Relaxed crystal structures

K3Lu(AsO4)2 (P-3m1), relaxed in r2SCAN+rVV10:
{"group": "P-3m1", "cell": {"a": 5.759, "c": 7.425}, "sites": [["K", "1a", 0, 0, 0], ["K", "2d", "1/3", "2/3", 0.3194], ["Lu", "1b", 0, 0, 0.5], ["As", "2d", "1/3", "2/3", 0.7641], ["O", "2d", "1/3", "2/3", 0.9851], ["O", "6i", 0.1759, 0.8241, 0.6749]]}

KMgHF2 (Pmma), relaxed in r2SCAN+rVV10:
{"group": "Pmma", "cell": {"a": 5.584, "b": 3.995, "c": 5.588}, "sites": [["K", "2f", 0.25, 0.5, 0.7434], ["Mg", "2e", 0.25, 0, 0.2456], ["H", "2a", 0, 0, 0], ["F", "2c", 0, 0, 0.5], ["F", "2f", 0.25, 0.5, 0.2486]]}

KAlH4 (Pnma), relaxed in r2SCAN+rVV10:
{"group": "Pnma", "cell": {"a": 8.699, "b": 5.63, "c": 7.19}, "sites": [["K", "4c", 0.1755, 0.25, 0.1643], ["Al", "4c", 0.5707, 0.25, 0.8184], ["H", "4c", 0.4083, 0.25, 0.9291], ["H", "4c", 0.7176, 0.25, 0.9575], ["H", "8d", 0.4182, 0.9827, 0.315]]}

KAlHF3 (Cmmm), relaxed in r2SCAN+rVV10:
{"group": "Cmmm", "cell": {"a": 6.691, "b": 7.137, "c": 6.173}, "sites": [["K", "2d", 0, 0, 0.5], ["K", "2c", 0.5, 0, 0.5], ["Al", "4e", 0.25, 0.25, 0], ["H", "4i", 0, 0.3001, 0], ["F", "4g", 0.1984, 0, 0], ["F", "8m", 0.25, 0.25, 0.2874]]}

KTl2AlF6 (Fm-3m), relaxed in r2SCAN+rVV10:
{"group": "Fm-3m", "cell": {"a": 8.591}, "sites": [["Al", "4a", 0, 0, 0], ["K", "4b", 0.5, 0.5, 0.5], ["Tl", "8c", 0.25, 0.25, 0.25], ["F", "24e", 0.2106, 0, 0]]}

K2MgZnH2F4 (I4/mmm), relaxed in r2SCAN+rVV10:
{"group": "I4/mmm", "cell": {"a": 5.935, "c": 7.24}, "sites": [["K", "4d", 0, 0.5, 0.25], ["Zn", "2a", 0, 0, 0], ["Mg", "2b", 0, 0, 0.5], ["H", "4e", 0, 0, 0.2212], ["F", "8h", 0.268, 0.268, 0]]}

KMgHF2 (P2/m), relaxed in r2SCAN+rVV10:
{"group": "P2/m", "cell": {"a": 8.809, "b": 3.995, "c": 5.588, "beta": 108.05}, "sites": [["K", "1f", 0, 0.5, 0.5], ["K", "2n", 0.3335, 0.5, 0.1755], ["Mg", "1a", 0, 0, 0], ["Mg", "2m", 0.3332, 0, 0.6734], ["H", "2m", 0.1682, 0, 0.8395], ["H", "1d", 0.5, 0, 0], ["F", "1g", 0.5, 0, 0.5], ["F", "2m", 0.1656, 0, 0.3376], ["F", "1b", 0, 0.5, 0], ["F", "2n", 0.3332, 0.5, 0.6695]]}

CsKMg2H2F4 (I4/mmm), relaxed in r2SCAN+rVV10:
{"group": "I4/mmm", "cell": {"a": 5.78, "c": 8.222}, "sites": [["K", "2a", 0, 0, 0], ["Cs", "2b", 0, 0, 0.5], ["Mg", "4d", 0, 0.5, 0.25], ["H", "4c", 0, 0.5, 0], ["F", "8f", 0.25, 0.25, 0.25]]}

CsKMg2H2F4 (Pmmm), relaxed in r2SCAN+rVV10:
{"group": "Pmmm", "cell": {"a": 8.173, "b": 4.083, "c": 4.088}, "sites": [["K", "1g", 0, 0.5, 0.5], ["Cs", "1h", 0.5, 0.5, 0.5], ["Mg", "2i", 0.2414, 0, 0], ["H", "2j", 0.2365, 0, 0.5], ["F", "2k", 0.2351, 0.5, 0], ["F", "1a", 0, 0, 0], ["F", "1b", 0.5, 0, 0]]}

KMgHF2 (P63/mmc), relaxed in r2SCAN+rVV10:
{"group": "P6_3/mmc", "cell": {"a": 5.663, "c": 14.054}, "sites": [["K", "2b", 0, 0, 0.25], ["K", "4f", "1/3", "2/3", 0.0912], ["Mg", "2a", 0, 0, 0], ["Mg", "4f", "1/3", "2/3", 0.8444], ["H", "6h", 0.517, 0.034, 0.25], ["F", "12k", 0.834, 0.668, 0.0801]]}
